Relaxed structures from a DFT study of an adlayer of NO on Al-terminated Al3Ti(110)

They can include metastable forms and reference structures, such as a clean host or a free molecule. Learned potentials proposed many of the starting structures, and made any amorphous part.

A slab (Al66N6O6Ti18), relaxed in rev-vdW-DF2 with the first 48 atoms held:
96
Lattice="10.842 0 0 -2.7105 12.9145 0 0 0 25" pbc="T T F"
Al 1.355 2.152 6
Al 4.066 2.152 6
Al 6.776 2.152 6
Al 9.487 2.152 6
Al -1.355 6.457 6
Al 1.355 6.457 6
Al 4.066 6.457 6
Al 6.776 6.457 6
Al -1.355 10.762 6
Al 1.355 10.762 6
Al 4.066 10.762 6
Al 6.776 10.762 6
Al 0 0 7.355
Ti 2.711 0 7.355
Al 5.421 0 7.355
Ti 8.132 0 7.355
Ti 0 4.305 7.355
Al 2.71 4.305 7.355
Ti 5.421 4.305 7.355
Al 8.132 4.305 7.355
Al 0 8.61 7.355
Ti 2.711 8.61 7.355
Al 5.421 8.61 7.355
Ti 8.131 8.61 7.355
Al 1.355 2.152 8.71
Al 4.066 2.152 8.71
Al 6.776 2.152 8.71
Al 9.487 2.152 8.71
Al -1.355 6.457 8.71
Al 1.355 6.457 8.71
Al 4.066 6.457 8.71
Al 6.776 6.457 8.71
Al -1.355 10.762 8.71
Al 1.355 10.762 8.71
Al 4.066 10.762 8.71
Al 6.776 10.762 8.71
Ti 0 0 10.066
Al 2.711 0 10.066
Ti 5.421 0 10.066
Al 8.132 0 10.066
Al 0 4.305 10.066
Ti 2.71 4.305 10.066
Al 5.421 4.305 10.066
Ti 8.132 4.305 10.066
Ti 0 8.61 10.066
Al 2.711 8.61 10.066
Ti 5.421 8.61 10.066
Al 8.131 8.61 10.066
Al 1.355 2.149 11.446
Al 4.058 2.175 11.387
Al 6.764 2.156 11.406
Al 9.457 2.18 11.371
Al 1.388 6.433 11.38
Al 6.812 6.424 11.35
Al -1.346 10.769 11.377
Al 4.04 10.813 11.418
Al 6.774 10.771 11.445
Al -1.333 6.443 11.451
Al 4.1 6.474 11.453
Al 1.355 10.761 11.492
Al 10.69 0.078 12.718
Ti 5.493 4.346 12.742
Al 5.584 8.559 12.661
Al 8.157 4.287 12.829
Al -0.064 8.607 12.781
Ti 2.645 0.026 12.869
Al 5.357 0.113 12.87
Ti 8.069 0.079 12.923
Al 2.777 4.385 12.89
Ti 8.155 8.701 12.916
Ti 0.003 4.35 12.979
Ti 2.781 8.615 12.984
Al 4.089 2.306 14.047
Al 6.843 6.387 14.003
N 4.452 9.12 14.047
Al 6.626 2.334 14.115
N 1.18 7.904 14.062
N -1.672 12.34 14.05
Al 1.512 2.3 14.202
Al 9.656 2.267 14.201
Al 9.385 6.644 14.184
Al 6.678 11.121 14.221
Al 4.245 6.19 14.259
Al 1.445 10.825 14.254
Al 4.024 10.982 14.306
Al -1.139 10.575 14.498
N 7.993 1.189 14.578
N 7.874 9.746 14.573
O 1.79 0.503 14.709
N -0.205 5.339 14.664
Al 1.631 6.155 14.661
O 3.931 7.931 14.749
O 1.735 9.06 14.775
O 8.955 1.48 15.64
O 8.701 9.838 15.783
O 0.542 5.467 15.899

A slab (Al66N6O6Ti18), relaxed in rev-vdW-DF2 with the first 48 atoms held:
96
Lattice="10.842 0 0 -2.7105 12.9145 0 0 0 25" pbc="T T F"
Al 1.355 2.152 6
Al 4.066 2.152 6
Al 6.776 2.152 6
Al 9.487 2.152 6
Al -1.355 6.457 6
Al 1.355 6.457 6
Al 4.066 6.457 6
Al 6.776 6.457 6
Al -1.355 10.762 6
Al 1.355 10.762 6
Al 4.066 10.762 6
Al 6.776 10.762 6
Al 0 0 7.355
Ti 2.711 0 7.355
Al 5.421 0 7.355
Ti 8.132 0 7.355
Ti 0 4.305 7.355
Al 2.71 4.305 7.355
Ti 5.421 4.305 7.355
Al 8.132 4.305 7.355
Al 0 8.61 7.355
Ti 2.711 8.61 7.355
Al 5.421 8.61 7.355
Ti 8.131 8.61 7.355
Al 1.355 2.152 8.71
Al 4.066 2.152 8.71
Al 6.776 2.152 8.71
Al 9.487 2.152 8.71
Al -1.355 6.457 8.71
Al 1.355 6.457 8.71
Al 4.066 6.457 8.71
Al 6.776 6.457 8.71
Al -1.355 10.762 8.71
Al 1.355 10.762 8.71
Al 4.066 10.762 8.71
Al 6.776 10.762 8.71
Ti 0 0 10.066
Al 2.711 0 10.066
Ti 5.421 0 10.066
Al 8.132 0 10.066
Al 0 4.305 10.066
Ti 2.71 4.305 10.066
Al 5.421 4.305 10.066
Ti 8.132 4.305 10.066
Ti 0 8.61 10.066
Al 2.711 8.61 10.066
Ti 5.421 8.61 10.066
Al 8.131 8.61 10.066
Al 4.061 2.145 11.395
Al 6.788 2.131 11.403
Al 9.487 2.166 11.378
Al 1.395 6.43 11.384
Al -1.335 6.457 11.44
Al 4.104 6.477 11.417
Al 6.791 6.482 11.397
Al -1.337 10.759 11.376
Al 4.061 10.774 11.378
Al 6.784 10.756 11.433
Al 1.359 2.133 11.453
Al 1.368 10.741 11.533
Ti 2.694 0 12.787
Al 8.207 4.207 12.805
Al 2.787 4.254 12.839
Al -0.066 8.611 12.813
Ti 2.728 8.569 12.783
Al 5.41 8.649 12.807
Al 8.037 12.862 12.793
Al 5.409 0.018 12.892
Ti 8.136 0.096 12.925
Ti 0.039 4.327 12.948
Ti 5.527 4.403 12.922
Ti 8.122 8.712 12.94
N 1.21 7.79 14.001
Al 4.081 10.839 14.04
N -1.485 12.226 14.023
Al 4.13 2.158 14.064
Al 6.65 2.198 14.111
Al 9.441 6.501 14.113
Al 1.562 2.222 14.232
Al 9.746 2.191 14.185
Al 4.131 6.526 14.203
Al 6.917 6.627 14.181
Al 6.639 10.895 14.154
Al 1.561 10.599 14.387
N 8.074 1.123 14.607
N 5.556 5.196 14.58
Al 1.679 6.047 14.597
Al -1.016 10.486 14.601
O 1.954 0.428 14.684
N -0.153 5.224 14.683
O 2.031 8.793 14.711
N 7.946 9.656 14.661
O 5.576 6.353 15.484
O 8.982 1.537 15.658
O 8.742 9.806 15.85
O 0.629 5.389 15.882

A slab (Al66N8O8Ti18), relaxed in rev-vdW-DF2 with the first 48 atoms held:
100
Lattice="10.842 0 0 -2.7105 12.9145 0 0 0 25" pbc="T T F"
Al 1.355 2.152 6
Al 4.066 2.152 6
Al 6.776 2.152 6
Al 9.487 2.152 6
Al -1.355 6.457 6
Al 1.355 6.457 6
Al 4.066 6.457 6
Al 6.776 6.457 6
Al -1.355 10.762 6
Al 1.355 10.762 6
Al 4.066 10.762 6
Al 6.776 10.762 6
Al 0 0 7.355
Ti 2.711 0 7.355
Al 5.421 0 7.355
Ti 8.132 0 7.355
Ti 0 4.305 7.355
Al 2.71 4.305 7.355
Ti 5.421 4.305 7.355
Al 8.132 4.305 7.355
Al 0 8.61 7.355
Ti 2.711 8.61 7.355
Al 5.421 8.61 7.355
Ti 8.131 8.61 7.355
Al 1.355 2.152 8.71
Al 4.066 2.152 8.71
Al 6.776 2.152 8.71
Al 9.487 2.152 8.71
Al -1.355 6.457 8.71
Al 1.355 6.457 8.71
Al 4.066 6.457 8.71
Al 6.776 6.457 8.71
Al -1.355 10.762 8.71
Al 1.355 10.762 8.71
Al 4.066 10.762 8.71
Al 6.776 10.762 8.71
Ti 0 0 10.066
Al 2.711 0 10.066
Ti 5.421 0 10.066
Al 8.132 0 10.066
Al 0 4.305 10.066
Ti 2.71 4.305 10.066
Al 5.421 4.305 10.066
Ti 8.132 4.305 10.066
Ti 0 8.61 10.066
Al 2.711 8.61 10.066
Ti 5.421 8.61 10.066
Al 8.131 8.61 10.066
Al 1.371 6.411 11.342
Al 6.835 10.776 11.27
Al 1.36 2.142 11.419
Al 6.802 2.119 11.388
Al 9.553 2.126 11.401
Al 4.072 2.163 11.44
Al 6.789 6.492 11.375
Al 4.047 6.404 11.476
Al 9.478 6.379 11.466
Al 1.391 10.684 11.536
Al 4.165 10.66 11.508
Al -1.344 10.769 11.534
Ti 8.088 0.042 12.717
Ti 5.484 4.245 12.656
Al 8.222 4.02 12.784
Al 2.679 4.183 12.821
Ti 8.124 8.516 12.77
Al 2.623 12.811 12.776
Ti 2.61 0.038 12.899
N 8.186 1.963 12.922
Al -0.014 8.335 12.9
Ti 2.824 8.639 12.871
Ti 0.076 4.422 12.961
Al 7.969 12.72 12.952
N 4.136 3.047 13.231
Al 5.427 7.864 13.292
N -1.389 11.622 13.36
N 4.521 9.568 13.452
Al 6.191 10.594 13.806
N 6.822 4.377 13.989
N 1.51 7.567 13.953
Al 1.06 2.149 14.096
Al 9.294 6.51 14.257
N 7.581 9.466 14.36
Al 4.205 1.723 14.546
Al -1.194 10.19 14.547
Al 3.808 11.172 14.45
O 2.495 1.206 14.637
Al 9.261 2.18 14.552
N -0.173 5.293 14.664
Al 1.875 5.853 14.759
O 2.178 8.659 14.8
O 5.45 7.02 14.895
Al 1.399 10.346 14.862
Al 6.93 5.964 15.019
Al 6.583 3.315 15.64
O 8.248 9.828 15.599
O 5.281 2.186 15.774
O 8.199 2.675 15.81
Al 4.419 5.822 15.806
O 0.541 5.468 15.883
O 5.968 4.978 16.303

A slab (Al66N8O8Ti18), relaxed in rev-vdW-DF2 with the first 48 atoms held:
100
Lattice="10.842 0 0 -2.7105 12.9145 0 0 0 25" pbc="T T F"
Al 1.355 2.152 6
Al 4.066 2.152 6
Al 6.776 2.152 6
Al 9.487 2.152 6
Al -1.355 6.457 6
Al 1.355 6.457 6
Al 4.066 6.457 6
Al 6.776 6.457 6
Al -1.355 10.762 6
Al 1.355 10.762 6
Al 4.066 10.762 6
Al 6.776 10.762 6
Al 0 0 7.355
Ti 2.711 0 7.355
Al 5.421 0 7.355
Ti 8.132 0 7.355
Ti 0 4.305 7.355
Al 2.71 4.305 7.355
Ti 5.421 4.305 7.355
Al 8.132 4.305 7.355
Al 0 8.61 7.355
Ti 2.711 8.61 7.355
Al 5.421 8.61 7.355
Ti 8.131 8.61 7.355
Al 1.355 2.152 8.71
Al 4.066 2.152 8.71
Al 6.776 2.152 8.71
Al 9.487 2.152 8.71
Al -1.355 6.457 8.71
Al 1.355 6.457 8.71
Al 4.066 6.457 8.71
Al 6.776 6.457 8.71
Al -1.355 10.762 8.71
Al 1.355 10.762 8.71
Al 4.066 10.762 8.71
Al 6.776 10.762 8.71
Ti 0 0 10.066
Al 2.711 0 10.066
Ti 5.421 0 10.066
Al 8.132 0 10.066
Al 0 4.305 10.066
Ti 2.71 4.305 10.066
Al 5.421 4.305 10.066
Ti 8.132 4.305 10.066
Ti 0 8.61 10.066
Al 2.711 8.61 10.066
Ti 5.421 8.61 10.066
Al 8.131 8.61 10.066
Al 1.323 2.12 11.42
Al 4.038 2.136 11.369
Al 6.745 2.12 11.419
Al 9.459 2.135 11.369
Al 1.335 6.432 11.393
Al 4.052 6.406 11.444
Al 6.755 6.432 11.394
Al 9.473 6.407 11.443
Al -1.346 10.754 11.369
Al 4.075 10.754 11.369
Al 1.361 10.793 11.5
Al 6.781 10.793 11.5
Ti 2.685 8.62 12.739
Ti 8.106 8.62 12.739
Ti 2.781 0.026 12.848
Ti 8.202 0.026 12.847
Ti -0.061 4.11 12.836
Al 2.66 4.135 12.791
Ti 5.36 4.11 12.835
Al 8.081 4.136 12.791
Al -2.564 12.83 12.77
Al 2.856 12.83 12.77
Al -0.041 8.445 13.072
Al 5.381 8.443 13.072
Al 1.434 6.235 14.036
Al 6.858 6.235 14.038
N 4.353 0.642 14.065
N 9.774 0.642 14.065
Al 1.283 2.087 14.115
Al 6.704 2.087 14.116
Al -1.317 10.703 14.108
Al 4.104 10.702 14.107
Al 4.034 6.155 14.193
Al 9.458 6.153 14.193
Al 1.21 10.681 14.345
Al 6.63 10.681 14.346
N 8.138 9.25 14.425
N 2.716 9.251 14.426
Al 3.71 2.342 14.588
Al 9.13 2.342 14.589
N -0.013 3.432 14.626
N 5.408 3.432 14.627
N 0.146 7.389 14.676
N 5.568 7.388 14.677
O 0.876 12.469 14.746
O 6.297 12.469 14.746
O 2.735 10.326 15.408
O 8.155 10.325 15.408
O -0.86 6.981 15.67
O 4.562 6.98 15.671
O 4.727 3.126 15.839
O 10.148 3.126 15.838

A slab (Al66N8O8Ti18), relaxed in rev-vdW-DF2 with the first 48 atoms held:
100
Lattice="10.842 0 0 -2.7105 12.9145 0 0 0 25" pbc="T T F"
Al 1.355 2.152 6
Al 4.066 2.152 6
Al 6.776 2.152 6
Al 9.487 2.152 6
Al -1.355 6.457 6
Al 1.355 6.457 6
Al 4.066 6.457 6
Al 6.776 6.457 6
Al -1.355 10.762 6
Al 1.355 10.762 6
Al 4.066 10.762 6
Al 6.776 10.762 6
Al 0 0 7.355
Ti 2.711 0 7.355
Al 5.421 0 7.355
Ti 8.132 0 7.355
Ti 0 4.305 7.355
Al 2.71 4.305 7.355
Ti 5.421 4.305 7.355
Al 8.132 4.305 7.355
Al 0 8.61 7.355
Ti 2.711 8.61 7.355
Al 5.421 8.61 7.355
Ti 8.131 8.61 7.355
Al 1.355 2.152 8.71
Al 4.066 2.152 8.71
Al 6.776 2.152 8.71
Al 9.487 2.152 8.71
Al -1.355 6.457 8.71
Al 1.355 6.457 8.71
Al 4.066 6.457 8.71
Al 6.776 6.457 8.71
Al -1.355 10.762 8.71
Al 1.355 10.762 8.71
Al 4.066 10.762 8.71
Al 6.776 10.762 8.71
Ti 0 0 10.066
Al 2.711 0 10.066
Ti 5.421 0 10.066
Al 8.132 0 10.066
Al 0 4.305 10.066
Ti 2.71 4.305 10.066
Al 5.421 4.305 10.066
Ti 8.132 4.305 10.066
Ti 0 8.61 10.066
Al 2.711 8.61 10.066
Ti 5.421 8.61 10.066
Al 8.131 8.61 10.066
Al 4.052 2.148 11.391
Al 6.759 2.147 11.421
Al 1.355 2.158 11.437
Al 9.466 2.166 11.379
Al 1.381 6.431 11.391
Al 4.07 6.491 11.429
Al 6.82 6.465 11.351
Al -1.362 10.805 11.363
Al 4.019 10.781 11.415
Al -1.295 6.479 11.48
Al 1.341 10.767 11.505
Al 6.727 10.758 11.46
Al 10.67 0.053 12.71
Al 5.547 8.597 12.669
Al -0.044 8.801 12.709
Ti 2.621 0.018 12.798
Al 5.325 0.038 12.819
Al 2.751 4.319 12.791
Al 8.18 4.32 12.788
Ti 8.033 0.032 12.872
Ti 0.012 4.315 12.906
Ti 5.516 4.274 12.978
Ti 2.652 8.542 13.064
Ti 8.148 8.691 13.156
N 4.369 9.115 14.031
N -1.636 12.5 14.059
Al 6.666 2.007 14.193
Al 3.95 2.074 14.176
Al 1.448 2.448 14.242
Al 4.155 6.266 14.15
Al 6.812 6.289 14.204
Al -0.843 6.733 14.153
N 0.969 7.723 14.159
Al 9.615 2.486 14.299
Al 1.372 10.715 14.323
Al 3.923 10.957 14.333
Al 6.56 11.232 14.297
N 8.207 1.142 14.553
N 5.405 3.442 14.614
N 8.373 7.358 14.611
N 7.832 9.961 14.628
Al -1.172 10.748 14.585
O 1.887 0.69 14.682
N -0.056 5.137 14.686
Al 1.737 5.999 14.78
O 3.863 7.957 14.774
O 1.522 8.896 14.88
O 5.296 2.286 15.509
O 9.229 1.321 15.599
O 7.451 7.034 15.694
O 0.692 5.113 15.934
O 8.639 10.05 15.851

A slab (Al66N8O8Ti18), relaxed in rev-vdW-DF2 with the first 48 atoms held:
100
Lattice="10.842 0 0 -2.7105 12.9145 0 0 0 25" pbc="T T F"
Al 1.355 2.152 6
Al 4.066 2.152 6
Al 6.776 2.152 6
Al 9.487 2.152 6
Al -1.355 6.457 6
Al 1.355 6.457 6
Al 4.066 6.457 6
Al 6.776 6.457 6
Al -1.355 10.762 6
Al 1.355 10.762 6
Al 4.066 10.762 6
Al 6.776 10.762 6
Al 0 0 7.355
Ti 2.711 0 7.355
Al 5.421 0 7.355
Ti 8.132 0 7.355
Ti 0 4.305 7.355
Al 2.71 4.305 7.355
Ti 5.421 4.305 7.355
Al 8.132 4.305 7.355
Al 0 8.61 7.355
Ti 2.711 8.61 7.355
Al 5.421 8.61 7.355
Ti 8.131 8.61 7.355
Al 1.355 2.152 8.71
Al 4.066 2.152 8.71
Al 6.776 2.152 8.71
Al 9.487 2.152 8.71
Al -1.355 6.457 8.71
Al 1.355 6.457 8.71
Al 4.066 6.457 8.71
Al 6.776 6.457 8.71
Al -1.355 10.762 8.71
Al 1.355 10.762 8.71
Al 4.066 10.762 8.71
Al 6.776 10.762 8.71
Ti 0 0 10.066
Al 2.711 0 10.066
Ti 5.421 0 10.066
Al 8.132 0 10.066
Al 0 4.305 10.066
Ti 2.71 4.305 10.066
Al 5.421 4.305 10.066
Ti 8.132 4.305 10.066
Ti 0 8.61 10.066
Al 2.711 8.61 10.066
Ti 5.421 8.61 10.066
Al 8.131 8.61 10.066
Al 1.327 2.143 11.427
Al 4.024 2.148 11.365
Al 6.754 2.132 11.42
Al 9.453 2.137 11.384
Al 1.339 6.391 11.353
Al 4.056 6.429 11.441
Al 6.744 6.431 11.39
Al 9.459 6.424 11.378
Al 4.077 10.748 11.363
Al -1.339 10.751 11.383
Al 1.359 10.791 11.491
Al 6.783 10.763 11.497
Al 2.871 12.847 12.749
Ti 2.788 0.013 12.836
Ti 5.345 4.105 12.838
Al 8.089 4.148 12.827
Al 2.627 4.188 12.812
Al -0.031 8.485 12.779
Ti 2.639 8.635 12.803
Ti 8.144 8.581 12.81
Al -2.579 12.768 12.794
Ti 5.496 12.911 12.824
Al 5.361 8.424 13.12
Ti -0.068 4.292 13.17
Al 6.723 6.137 14.033
Al 1.541 6.529 13.996
N 9.729 0.502 14.11
N 4.373 0.615 14.055
Al 1.337 1.957 14.096
Al 6.742 2.083 14.106
Al -1.299 10.667 14.143
Al 4.123 10.744 14.108
Al 4.055 6.096 14.243
Al 9.214 6.541 14.191
Al 6.632 10.597 14.357
Al 1.209 10.666 14.38
N 8.132 9.242 14.5
N 2.744 9.32 14.478
Al 3.743 2.327 14.558
N 5.439 3.374 14.627
N 0.046 5.696 14.603
Al 9.132 2.187 14.726
N 0.009 3.065 14.685
N 5.558 7.395 14.746
O 6.194 12.343 14.744
O 0.882 12.456 14.731
O 2.781 10.422 15.432
O 8.166 10.34 15.454
O -0.795 6.084 15.707
O 4.538 6.951 15.717
O 4.721 3.114 15.834
O 10.186 2.926 15.955

A slab (Al66N10O10Ti18), relaxed in rev-vdW-DF2 with the first 48 atoms held:
104
Lattice="10.842 0 0 -2.7105 12.9145 0 0 0 25" pbc="T T F"
Al 1.355 2.152 6
Al 4.066 2.152 6
Al 6.776 2.152 6
Al 9.487 2.152 6
Al -1.355 6.457 6
Al 1.355 6.457 6
Al 4.066 6.457 6
Al 6.776 6.457 6
Al -1.355 10.762 6
Al 1.355 10.762 6
Al 4.066 10.762 6
Al 6.776 10.762 6
Al 0 0 7.355
Ti 2.711 0 7.355
Al 5.421 0 7.355
Ti 8.132 0 7.355
Ti 0 4.305 7.355
Al 2.71 4.305 7.355
Ti 5.421 4.305 7.355
Al 8.132 4.305 7.355
Al 0 8.61 7.355
Ti 2.711 8.61 7.355
Al 5.421 8.61 7.355
Ti 8.131 8.61 7.355
Al 1.355 2.152 8.71
Al 4.066 2.152 8.71
Al 6.776 2.152 8.71
Al 9.487 2.152 8.71
Al -1.355 6.457 8.71
Al 1.355 6.457 8.71
Al 4.066 6.457 8.71
Al 6.776 6.457 8.71
Al -1.355 10.762 8.71
Al 1.355 10.762 8.71
Al 4.066 10.762 8.71
Al 6.776 10.762 8.71
Ti 0 0 10.066
Al 2.711 0 10.066
Ti 5.421 0 10.066
Al 8.132 0 10.066
Al 0 4.305 10.066
Ti 2.71 4.305 10.066
Al 5.421 4.305 10.066
Ti 8.132 4.305 10.066
Ti 0 8.61 10.066
Al 2.711 8.61 10.066
Ti 5.421 8.61 10.066
Al 8.131 8.61 10.066
Al 1.219 6.456 11.222
Al 4.137 6.452 11.301
Al 6.78 2.234 11.407
Al 9.489 2.176 11.448
Al 9.385 6.508 11.38
Al 6.654 10.736 11.406
Al 1.317 10.804 11.373
Al 4.011 2.148 11.469
Al 1.343 2.293 11.524
Al -1.433 10.756 11.454
Al 6.717 6.401 11.631
Al 4.005 10.667 11.556
Ti 7.955 0.124 12.613
Ti 5.392 4.182 12.747
Al 2.725 4.659 12.732
Ti 2.484 8.205 12.696
Al 5.309 0.161 12.766
Al 8.148 4.348 12.766
Al 5.168 8.555 12.844
Al -0.074 8.795 12.843
Ti -0.135 12.814 12.807
Ti 7.852 8.585 12.918
Al 7.951 12.779 12.896
Ti 0.096 4.742 12.988
N 1.575 6.221 13.087
O 1.48 11.59 13.163
N 9.425 1.285 13.325
N 3.679 9.622 13.347
N 6.95 2.863 13.36
N 4.257 1.644 13.461
N 1.213 3.192 13.584
N 6.492 7.463 13.6
Al 6.138 10.946 14.015
N -1.402 8.119 14.054
Al 2.708 2.237 14.342
Al -1.554 10.918 14.334
N 1.451 0.789 14.357
Al 2.237 10.361 14.356
Al -0.077 2.08 14.495
O 7.715 11.723 14.451
Al 6.68 5.869 14.569
Al 9.136 6.29 14.587
Al 8.134 2.103 14.667
O 8.799 9.229 14.821
Al 5.408 2.557 14.884
Al 1.413 6.503 14.915
O -0.625 12.456 14.852
N 5.537 4.511 14.964
O -0.132 5.625 14.954
Al 3.977 12.555 15.051
Al 3.775 4.663 15.344
O 6.67 1.407 15.605
O 9.527 2.58 15.601
O 2.821 11.408 15.61
O 3.644 2.887 15.713
O 2.707 5.896 15.865

A slab (Al66N10O10Ti18), relaxed in rev-vdW-DF2 with the first 48 atoms held:
104
Lattice="10.842 0 0 -2.7105 12.9145 0 0 0 25" pbc="T T F"
Al 1.355 2.152 6
Al 4.066 2.152 6
Al 6.776 2.152 6
Al 9.487 2.152 6
Al -1.355 6.457 6
Al 1.355 6.457 6
Al 4.066 6.457 6
Al 6.776 6.457 6
Al -1.355 10.762 6
Al 1.355 10.762 6
Al 4.066 10.762 6
Al 6.776 10.762 6
Al 0 0 7.355
Ti 2.711 0 7.355
Al 5.421 0 7.355
Ti 8.132 0 7.355
Ti 0 4.305 7.355
Al 2.71 4.305 7.355
Ti 5.421 4.305 7.355
Al 8.132 4.305 7.355
Al 0 8.61 7.355
Ti 2.711 8.61 7.355
Al 5.421 8.61 7.355
Ti 8.131 8.61 7.355
Al 1.355 2.152 8.71
Al 4.066 2.152 8.71
Al 6.776 2.152 8.71
Al 9.487 2.152 8.71
Al -1.355 6.457 8.71
Al 1.355 6.457 8.71
Al 4.066 6.457 8.71
Al 6.776 6.457 8.71
Al -1.355 10.762 8.71
Al 1.355 10.762 8.71
Al 4.066 10.762 8.71
Al 6.776 10.762 8.71
Ti 0 0 10.066
Al 2.711 0 10.066
Ti 5.421 0 10.066
Al 8.132 0 10.066
Al 0 4.305 10.066
Ti 2.71 4.305 10.066
Al 5.421 4.305 10.066
Ti 8.132 4.305 10.066
Ti 0 8.61 10.066
Al 2.711 8.61 10.066
Ti 5.421 8.61 10.066
Al 8.131 8.61 10.066
Al 6.758 2.129 11.319
Al 6.763 6.518 11.304
Al 3.982 6.468 11.404
Al 9.474 6.485 11.353
Al -1.418 10.727 11.384
Al 1.301 10.745 11.385
Al 4.045 10.76 11.415
Al 6.717 10.777 11.39
Al 4.086 2.07 11.478
Al 9.471 2.115 11.486
Al 1.333 2.201 11.493
Al 1.33 6.466 11.498
Al 2.495 4.383 12.703
Ti 5.324 4.45 12.695
Ti 7.99 8.549 12.703
Ti 2.584 8.679 12.742
Ti 8.018 0.113 12.793
Al 5.271 8.379 12.78
Al -0.027 8.459 12.805
Ti -0.083 12.741 12.8
Al 2.573 12.704 12.849
Al 8.003 4.838 12.897
Al 8.021 12.641 12.995
N 4.915 6.245 13.204
Ti -0.203 4.618 13.317
N 4.062 1.166 13.44
N 9.617 1.264 13.379
N 1.374 3.015 13.385
O 6.961 3.588 13.94
Al 6.439 10.547 13.996
N -1.412 8.633 14.142
Al 1.435 10.541 14.052
Al 5.56 2.238 14.203
Al -1.545 10.488 14.239
Al 8.416 2.493 14.307
Al 1.809 6.53 14.253
Al 2.872 2.29 14.408
Al 0.168 2.052 14.478
N 4.238 3.617 14.459
Al 6.415 6.747 14.482
N 3.076 9.06 14.453
O -0.064 11.37 14.485
O 2.607 11.799 14.476
N 7.103 1.21 14.609
Al 9.126 6.818 14.623
O 7.888 11.494 14.577
N 0.08 5.947 14.701
O 9.846 3.349 14.907
Al 4.181 11.112 14.936
O 4.923 12.81 14.871
Al 4.096 5.447 15.007
N 1.605 1.321 15.452
O 3.455 9.525 15.647
O 5.476 6.152 15.809
O -0.668 6.219 15.923
O 1.771 0.547 16.447

A slab (Al66N10O10Ti18), relaxed in rev-vdW-DF2 with the first 48 atoms held:
104
Lattice="10.842 0 0 -2.7105 12.9145 0 0 0 25" pbc="T T F"
Al 1.355 2.152 6
Al 4.066 2.152 6
Al 6.776 2.152 6
Al 9.487 2.152 6
Al -1.355 6.457 6
Al 1.355 6.457 6
Al 4.066 6.457 6
Al 6.776 6.457 6
Al -1.355 10.762 6
Al 1.355 10.762 6
Al 4.066 10.762 6
Al 6.776 10.762 6
Al 0 0 7.355
Ti 2.711 0 7.355
Al 5.421 0 7.355
Ti 8.132 0 7.355
Ti 0 4.305 7.355
Al 2.71 4.305 7.355
Ti 5.421 4.305 7.355
Al 8.132 4.305 7.355
Al 0 8.61 7.355
Ti 2.711 8.61 7.355
Al 5.421 8.61 7.355
Ti 8.131 8.61 7.355
Al 1.355 2.152 8.71
Al 4.066 2.152 8.71
Al 6.776 2.152 8.71
Al 9.487 2.152 8.71
Al -1.355 6.457 8.71
Al 1.355 6.457 8.71
Al 4.066 6.457 8.71
Al 6.776 6.457 8.71
Al -1.355 10.762 8.71
Al 1.355 10.762 8.71
Al 4.066 10.762 8.71
Al 6.776 10.762 8.71
Ti 0 0 10.066
Al 2.711 0 10.066
Ti 5.421 0 10.066
Al 8.132 0 10.066
Al 0 4.305 10.066
Ti 2.71 4.305 10.066
Al 5.421 4.305 10.066
Ti 8.132 4.305 10.066
Ti 0 8.61 10.066
Al 2.711 8.61 10.066
Ti 5.421 8.61 10.066
Al 8.131 8.61 10.066
Al 6.907 6.437 11.319
Al -1.478 10.719 11.348
Al 4.008 10.737 11.323
Al 4.04 6.402 11.384
Al -1.293 6.506 11.386
Al 6.644 10.72 11.447
Al 1.353 10.754 11.442
Al 3.959 2.068 11.474
Al 9.388 2.138 11.451
Al 1.233 2.2 11.485
Al 6.701 2.199 11.492
Al 1.43 6.468 11.475
Ti 5.471 4.344 12.749
Al 5.443 8.176 12.709
Ti 5.197 12.784 12.721
Al 2.479 12.899 12.68
Ti 8.107 8.611 12.771
Ti 2.849 8.768 12.805
Ti -0.169 12.62 12.791
Al 7.871 12.71 12.836
Al 8.175 4.551 12.903
Al 0.19 8.591 12.888
Al 2.655 4.103 12.979
Ti 0.032 4.617 13.042
N 5.014 6.303 13.084
N 9.172 1.219 13.237
N 6.914 3.119 13.292
N 3.749 1.217 13.384
N 1.151 2.942 13.633
N 4.358 9.265 13.8
N -1.226 8.623 14.108
N 4.166 3.925 14.163
Al 1.794 6.61 14.211
Al 5.761 10.434 14.187
N 0.828 0.513 14.32
Al 6.656 6.47 14.308
Al 1.513 10.677 14.334
O -0.177 11.257 14.345
Al -0.394 2.035 14.4
Al 9.302 6.761 14.411
O 7.367 9.822 14.536
Al -1.782 10.446 14.481
Al 7.79 2.147 14.593
N 0.152 5.741 14.608
Al 2.271 1.674 14.663
O 5.187 12.012 14.728
O 8.258 12.151 14.68
Al 4.172 5.721 14.829
Al 4.68 2.253 14.891
Al 3.552 12.547 15.077
O 6.281 1.435 15.382
O 9.216 2.619 15.466
O 2.393 11.427 15.623
O 5.636 6.136 15.677
O -0.636 6.073 15.78
O 3.347 1.914 15.965
